Relaxed structures from a DFT study of these cases:
- the reaction SnCl* + F* + HCl(g) → SnCl2* + HF(g) at a top Sn atom (originally bonded to 5 O and 1 F) on fluorinated rutile SnO2(110), with 9.3 F per nm²
- the reaction SnCl2* + 2 F* → Sn vacancy + SnF2Cl2(g) at a top Sn atom (originally bonded to 5 O and 1 F) on fluorinated rutile SnO2(110), with 9.3 F per nm²
- the reaction Sn* + 4 F* → Sn vacancy + SnF4(g) at a top Sn atom (originally bonded to 5 O and 1 F) on fluorinated rutile SnO2(110), with 9.3 F per nm²
- the reaction Sn* + 4 F* + 2 HCl(g) → Sn vacancy + SnF2Cl2(g) + 2 HF(g) at a top Sn atom (originally bonded to 5 O and 1 F) on fluorinated rutile SnO2(110), with 9.3 F per nm²
- the reaction SnCl* + F* + SiCl4(g) → SnCl2* + SiFCl3(g) at a top Sn atom (originally bonded to 5 O and 1 F) on fluorinated rutile SnO2(110), with 9.3 F per nm²
- the reaction Sn* + 4 F* + 2 SiCl4(g) → Sn vacancy + SnF2Cl2(g) + 2 SiFCl3(g) at a top Sn atom (originally bonded to 5 O and 1 F) on fluorinated rutile SnO2(110), with 9.3 F per nm²
- a top Sn atom (originally bonded to 5 O and 1 F) carrying 1 Cl (the surface has 1 F fewer) on fluorinated rutile SnO2(110), with 9.3 F per nm²
- a top Sn atom (originally bonded to 5 O and 1 F) carrying 2 Cl (the surface has 2 F fewer) on fluorinated rutile SnO2(110), with 9.3 F per nm²

They can include metastable forms and reference structures, such as a clean host or a free molecule. Learned potentials proposed many of the starting structures, and made any amorphous part.

A slab (Cl2F22O84Sn48), relaxed in r2SCAN+rVV10 with the first 78 atoms held:
156
Lattice="11.7086 0 0 4.0184 10.9974 0 0 0 35" pbc="T T F"
F 2.622 1.834 6.001
F 5.241 3.667 6.001
F 7.865 5.499 6.001
F 10.487 7.33 6.001
F 13.108 9.16 6
F 4.019 10.996 6
F 7.162 0.92 6.77
F 9.783 2.751 6.77
F 12.404 4.586 6.769
F 3.317 6.419 6.77
F 5.939 8.251 6.77
F 8.559 10.085 6.769
Sn 11.705 0.003 7.896
Sn 2.618 1.837 7.897
Sn 5.239 3.67 7.898
Sn 7.86 5.502 7.898
Sn 10.481 7.336 7.897
Sn 13.102 9.168 7.897
O 9.626 0.187 8.003
O 4.697 1.655 8.011
O 12.247 2.02 8.004
O 7.318 3.487 8.01
O 3.159 3.853 8.006
O 9.939 5.321 8.011
O 5.781 5.686 8.006
O 12.56 7.154 8.012
O 8.402 7.519 8.005
O 3.473 8.987 8.01
O 11.023 9.352 8.005
O 6.094 10.82 8.011
Sn 5.851 0.004 8.1
Sn 8.472 1.837 8.101
Sn 11.093 3.67 8.098
Sn 13.714 5.503 8.1
Sn 4.627 7.336 8.1
Sn 7.248 9.169 8.099
O 7.161 0.921 9.353
O 9.782 2.755 9.352
O 12.402 4.587 9.352
O 3.316 6.42 9.352
O 5.937 8.254 9.352
O 8.558 10.087 9.352
O 11.704 0.006 9.982
O 2.617 1.838 9.983
O 5.239 3.671 9.983
O 7.86 5.503 9.983
O 10.481 7.336 9.983
O 13.102 9.17 9.983
Sn 1.308 0.92 11.277
Sn 3.929 2.753 11.277
Sn 6.55 4.586 11.278
Sn 9.171 6.419 11.278
Sn 11.792 8.252 11.277
Sn 14.413 10.085 11.277
O 9.217 0.772 11.363
Sn 7.162 0.921 11.416
O 5.106 1.071 11.364
O 11.839 2.604 11.364
Sn 9.783 2.753 11.415
O 7.727 2.903 11.363
O 2.751 4.437 11.364
Sn 12.404 4.586 11.414
O 10.348 4.736 11.364
O 5.373 6.27 11.362
Sn 3.317 6.42 11.415
O 12.969 6.569 11.362
O 7.994 8.103 11.363
Sn 5.938 8.252 11.415
O 3.882 8.402 11.363
O 10.614 9.936 11.362
Sn 8.559 10.085 11.415
O 6.503 10.235 11.362
O 11.706 0.004 12.594
O 2.618 1.837 12.595
O 5.239 3.671 12.595
O 7.86 5.504 12.595
O 10.482 7.336 12.595
O 13.102 9.169 12.594
O 7.154 0.941 13.415
O 9.757 2.762 13.472
O 12.381 4.593 13.458
O 3.327 6.41 13.457
O 5.955 8.242 13.457
O 8.577 10.083 13.469
Sn 11.698 0.005 14.632
Sn 2.616 1.833 14.636
Sn 5.227 3.65 14.618
Sn 7.852 5.512 14.629
Sn 10.506 7.347 14.61
Sn 13.103 9.184 14.642
O 11.057 9.314 14.648
O 9.662 0.154 14.668
O 4.652 1.682 14.653
O 12.272 1.986 14.705
O 7.287 3.553 14.725
O 3.165 3.817 14.678
O 5.802 5.647 14.732
O 12.558 7.19 14.676
O 8.438 7.48 14.742
O 3.457 9.018 14.698
O 6.06 10.849 14.706
Sn 5.892 0.029 14.803
Sn 8.431 1.817 14.804
Sn 11.075 3.658 14.777
O 9.905 5.366 14.754
Sn 13.708 5.498 14.775
Sn 4.63 7.339 14.774
Sn 7.263 9.182 14.77
O 7.155 0.934 16.04
O 9.772 2.731 16.089
O 12.375 4.594 16.07
O 3.328 6.404 16.069
O 5.966 8.242 16.062
O 8.567 10.1 16.086
O 11.652 0.044 16.715
O 2.65 1.789 16.721
O 5.163 3.599 16.67
O 10.559 7.43 16.666
O 13.112 9.198 16.715
O 7.856 5.498 16.778
Sn 6.474 4.491 17.849
Sn 9.265 6.483 17.806
Sn 1.293 0.916 17.953
O 11.831 2.572 18.036
Sn 3.908 2.71 18.011
O 2.746 4.386 18.027
O 12.933 6.604 18.033
Sn 11.824 8.316 18.016
O 3.892 8.429 18.005
Sn 14.405 10.103 17.979
O 6.494 10.263 18.035
Sn 9.729 2.722 18.148
O 10.274 4.788 18.073
O 5.447 6.208 18.05
Sn 3.312 6.412 18.144
O 8.046 8.037 18.073
Sn 5.951 8.253 18.139
O 10.667 9.967 18.12
Sn 8.6 10.117 18.144
O 7.681 2.96 18.15
Sn 12.388 4.586 18.156
O 9.14 0.715 18.326
O 5.154 1.126 18.324
Sn 7.153 0.85 19.179
F 5.088 3.829 19.247
F 2.553 1.831 19.318
F 10.484 7.319 19.261
F 13.306 8.99 19.288
F 4.042 10.982 19.299
F 9.837 2.813 20.049
F 3.346 6.41 20.039
F 5.978 8.186 20.037
F 8.498 10.038 20.045
F 12.381 4.602 20.054
Cl 6.837 2.415 20.925
Cl 11.502 10.296 20.945

A slab (Cl2F22O84Sn48), relaxed in r2SCAN+rVV10 with the first 78 atoms held:
156
Lattice="11.7086 0 0 4.0184 10.9974 0 0 0 35" pbc="T T F"
F 2.622 1.834 6.001
F 5.241 3.667 6.001
F 7.865 5.499 6.001
F 10.487 7.33 6.001
F 13.108 9.16 6
F 4.019 10.996 6
F 7.162 0.92 6.77
F 9.783 2.751 6.77
F 12.404 4.586 6.769
F 3.317 6.419 6.77
F 5.939 8.251 6.77
F 8.559 10.085 6.769
Sn 11.705 0.003 7.896
Sn 2.618 1.837 7.897
Sn 5.239 3.67 7.898
Sn 7.86 5.502 7.898
Sn 10.481 7.336 7.897
Sn 13.102 9.168 7.897
O 9.626 0.187 8.003
O 4.697 1.655 8.011
O 12.247 2.02 8.004
O 7.318 3.487 8.01
O 3.159 3.853 8.006
O 9.939 5.321 8.011
O 5.781 5.686 8.006
O 12.56 7.154 8.012
O 8.402 7.519 8.005
O 3.473 8.987 8.01
O 11.023 9.352 8.005
O 6.094 10.82 8.011
Sn 5.851 0.004 8.1
Sn 8.472 1.837 8.101
Sn 11.093 3.67 8.098
Sn 13.714 5.503 8.1
Sn 4.627 7.336 8.1
Sn 7.248 9.169 8.099
O 7.161 0.921 9.353
O 9.782 2.755 9.352
O 12.402 4.587 9.352
O 3.316 6.42 9.352
O 5.937 8.254 9.352
O 8.558 10.087 9.352
O 11.704 0.006 9.982
O 2.617 1.838 9.983
O 5.239 3.671 9.983
O 7.86 5.503 9.983
O 10.481 7.336 9.983
O 13.102 9.17 9.983
Sn 1.308 0.92 11.277
Sn 3.929 2.753 11.277
Sn 6.55 4.586 11.278
Sn 9.171 6.419 11.278
Sn 11.792 8.252 11.277
Sn 14.413 10.085 11.277
O 9.217 0.772 11.363
Sn 7.162 0.921 11.416
O 5.106 1.071 11.364
O 11.839 2.604 11.364
Sn 9.783 2.753 11.415
O 7.727 2.903 11.363
O 2.751 4.437 11.364
Sn 12.404 4.586 11.414
O 10.348 4.736 11.364
O 5.373 6.27 11.362
Sn 3.317 6.42 11.415
O 12.969 6.569 11.362
O 7.994 8.103 11.363
Sn 5.938 8.252 11.415
O 3.882 8.402 11.363
O 10.614 9.936 11.362
Sn 8.559 10.085 11.415
O 6.503 10.235 11.362
O 11.706 0.004 12.594
O 2.618 1.837 12.595
O 5.239 3.671 12.595
O 7.86 5.504 12.595
O 10.482 7.336 12.595
O 13.102 9.169 12.594
O 9.872 2.795 13.426
O 3.308 6.429 13.449
O 8.473 10.042 13.424
O 7.168 0.908 13.452
O 12.42 4.581 13.462
O 5.923 8.259 13.463
Sn -0.001 0 14.646
O 9.644 0.165 14.638
O 4.686 1.679 14.645
Sn 2.622 1.845 14.645
Sn 8.562 1.898 14.621
O 7.311 3.501 14.603
Sn 7.859 5.506 14.648
Sn 13.097 9.165 14.645
O 11.027 9.32 14.65
Sn 9.781 10.94 14.618
O 12.277 1.988 14.712
Sn 5.254 3.676 14.666
O 3.204 3.818 14.707
O 9.929 5.348 14.673
O 5.798 5.648 14.667
O 12.526 7.192 14.707
Sn 10.472 7.325 14.666
O 8.42 7.494 14.678
O 3.437 9.024 14.697
O 6.07 10.854 14.71
Sn 11.128 3.694 14.832
Sn 2.015 5.508 14.77
Sn 4.618 7.329 14.778
Sn 7.214 9.145 14.83
O 9.767 2.727 16.067
O 12.445 4.59 16.078
O 3.302 6.431 16.059
O 5.904 8.247 16.084
O 8.574 10.116 16.059
Cl 7.163 0.914 16.316
O 11.645 0.036 16.71
O 2.696 1.809 16.712
O 7.875 5.427 16.66
O 10.424 7.365 16.743
O 13.049 9.218 16.719
O 5.333 3.642 16.752
Sn 1.315 0.923 17.944
O 11.86 2.556 18.02
Sn 3.973 2.766 17.991
O 2.785 4.402 18.035
O 10.362 4.731 17.996
O 5.355 6.255 18.018
O 12.939 6.598 18.032
O 8.012 8.126 17.994
Sn 11.765 8.244 17.988
O 3.848 8.449 18.042
Sn 14.398 10.083 18.002
O 6.482 10.277 18.019
Sn 6.611 4.621 18.103
Sn 9.11 6.374 18.052
Sn 9.764 2.752 18.196
Sn 12.413 4.575 18.175
Sn 3.309 6.428 18.158
Sn 5.945 8.237 18.188
Sn 8.563 10.101 18.179
O 9.196 0.7 18.322
O 5.148 1.118 18.319
O 7.673 2.819 18.324
O 10.669 9.948 18.311
Sn 7.172 0.902 18.957
F 2.607 1.858 19.282
O 7.861 5.532 19.311
F 10.504 7.313 19.318
F 13.112 9.107 19.323
F 4.052 10.991 19.292
F 5.196 3.7 19.358
F 9.881 2.726 20.099
F 12.436 4.563 20.072
F 3.281 6.436 20.058
F 5.893 8.33 20.08
F 8.509 10.076 20.087
Cl 7.182 0.834 21.215

A slab (Cl2F22O84Sn48), relaxed in r2SCAN+rVV10 with the first 78 atoms held:
156
Lattice="11.7086 0 0 4.0184 10.9974 0 0 0 35" pbc="T T F"
F 2.622 1.834 6.001
F 5.241 3.667 6.001
F 7.865 5.499 6.001
F 10.487 7.33 6.001
F 13.108 9.16 6
F 4.019 10.996 6
F 7.162 0.92 6.77
F 9.783 2.751 6.77
F 12.404 4.586 6.769
F 3.317 6.419 6.77
F 5.939 8.251 6.77
F 8.559 10.085 6.769
Sn 11.705 0.003 7.896
Sn 2.618 1.837 7.897
Sn 5.239 3.67 7.898
Sn 7.86 5.502 7.898
Sn 10.481 7.336 7.897
Sn 13.102 9.168 7.897
O 9.626 0.187 8.003
O 4.697 1.655 8.011
O 12.247 2.02 8.004
O 7.318 3.487 8.01
O 3.159 3.853 8.006
O 9.939 5.321 8.011
O 5.781 5.686 8.006
O 12.56 7.154 8.012
O 8.402 7.519 8.005
O 3.473 8.987 8.01
O 11.023 9.352 8.005
O 6.094 10.82 8.011
Sn 5.851 0.004 8.1
Sn 8.472 1.837 8.101
Sn 11.093 3.67 8.098
Sn 13.714 5.503 8.1
Sn 4.627 7.336 8.1
Sn 7.248 9.169 8.099
O 7.161 0.921 9.353
O 9.782 2.755 9.352
O 12.402 4.587 9.352
O 3.316 6.42 9.352
O 5.937 8.254 9.352
O 8.558 10.087 9.352
O 11.704 0.006 9.982
O 2.617 1.838 9.983
O 5.239 3.671 9.983
O 7.86 5.503 9.983
O 10.481 7.336 9.983
O 13.102 9.17 9.983
Sn 1.308 0.92 11.277
Sn 3.929 2.753 11.277
Sn 6.55 4.586 11.278
Sn 9.171 6.419 11.278
Sn 11.792 8.252 11.277
Sn 14.413 10.085 11.277
O 9.217 0.772 11.363
Sn 7.162 0.921 11.416
O 5.106 1.071 11.364
O 11.839 2.604 11.364
Sn 9.783 2.753 11.415
O 7.727 2.903 11.363
O 2.751 4.437 11.364
Sn 12.404 4.586 11.414
O 10.348 4.736 11.364
O 5.373 6.27 11.362
Sn 3.317 6.42 11.415
O 12.969 6.569 11.362
O 7.994 8.103 11.363
Sn 5.938 8.252 11.415
O 3.882 8.402 11.363
O 10.614 9.936 11.362
Sn 8.559 10.085 11.415
O 6.503 10.235 11.362
O 11.706 0.004 12.594
O 2.618 1.837 12.595
O 5.239 3.671 12.595
O 7.86 5.504 12.595
O 10.482 7.336 12.595
O 13.102 9.169 12.594
O 7.16 0.92 13.421
O 5.945 8.259 13.432
O 9.768 2.743 13.467
O 12.397 4.582 13.459
O 3.295 6.405 13.45
O 8.594 10.112 13.462
Sn 11.699 0.005 14.631
Sn 2.623 1.838 14.637
Sn 5.246 3.662 14.644
Sn 7.853 5.508 14.634
Sn 10.487 7.332 14.638
Sn 13.096 9.178 14.643
O 9.663 0.146 14.684
O 4.663 1.694 14.689
O 12.28 1.982 14.716
O 7.294 3.543 14.685
O 3.181 3.822 14.713
O 9.909 5.356 14.715
O 5.794 5.66 14.682
O 12.543 7.184 14.707
Sn 4.613 7.329 14.709
O 8.426 7.492 14.694
O 3.454 9.013 14.686
Sn 7.279 9.194 14.709
O 11.046 9.301 14.688
O 6.066 10.85 14.695
Sn 5.896 0.031 14.822
Sn 8.433 1.816 14.803
Sn 11.077 3.656 14.768
Sn 13.704 5.495 14.791
O 7.166 0.925 16.049
O 5.95 8.259 15.967
O 9.786 2.719 16.076
O 12.384 4.579 16.065
O 3.338 6.437 16.072
O 8.534 10.104 16.089
O 11.681 0.007 16.72
O 2.675 1.767 16.726
O 5.235 3.69 16.719
O 7.834 5.512 16.716
O 10.452 7.381 16.718
O 13.127 9.165 16.718
Sn 5.954 8.254 17.945
Sn 1.296 0.928 17.96
O 11.847 2.564 18.031
Sn 3.945 2.747 17.979
O 2.752 4.401 18.016
Sn 6.575 4.542 17.994
O 10.308 4.754 18.032
Sn 9.172 6.408 17.95
O 12.93 6.603 18.029
Sn 11.779 8.292 17.984
Sn 14.391 10.112 17.986
Sn 9.742 2.725 18.135
O 7.683 2.871 18.09
Sn 12.382 4.584 18.147
O 5.444 6.289 18.117
Sn 3.305 6.415 18.146
O 7.975 8.067 18.122
O 3.938 8.458 18.107
O 10.653 9.962 18.094
O 6.457 10.228 18.117
Sn 8.608 10.121 18.15
O 9.163 0.711 18.297
O 5.148 1.133 18.315
Sn 7.168 0.933 19.108
F 0.018 0.001 19.31
F 2.586 1.84 19.297
F 5.074 3.892 19.262
F 7.875 5.515 19.306
F 10.458 7.321 19.291
F 13.284 8.969 19.264
F 9.847 2.772 20.039
F 12.417 4.6 20.046
F 3.372 6.461 20.046
F 8.426 10.019 20.051
Cl 6.824 2.47 20.891
Cl 11.489 10.367 20.879
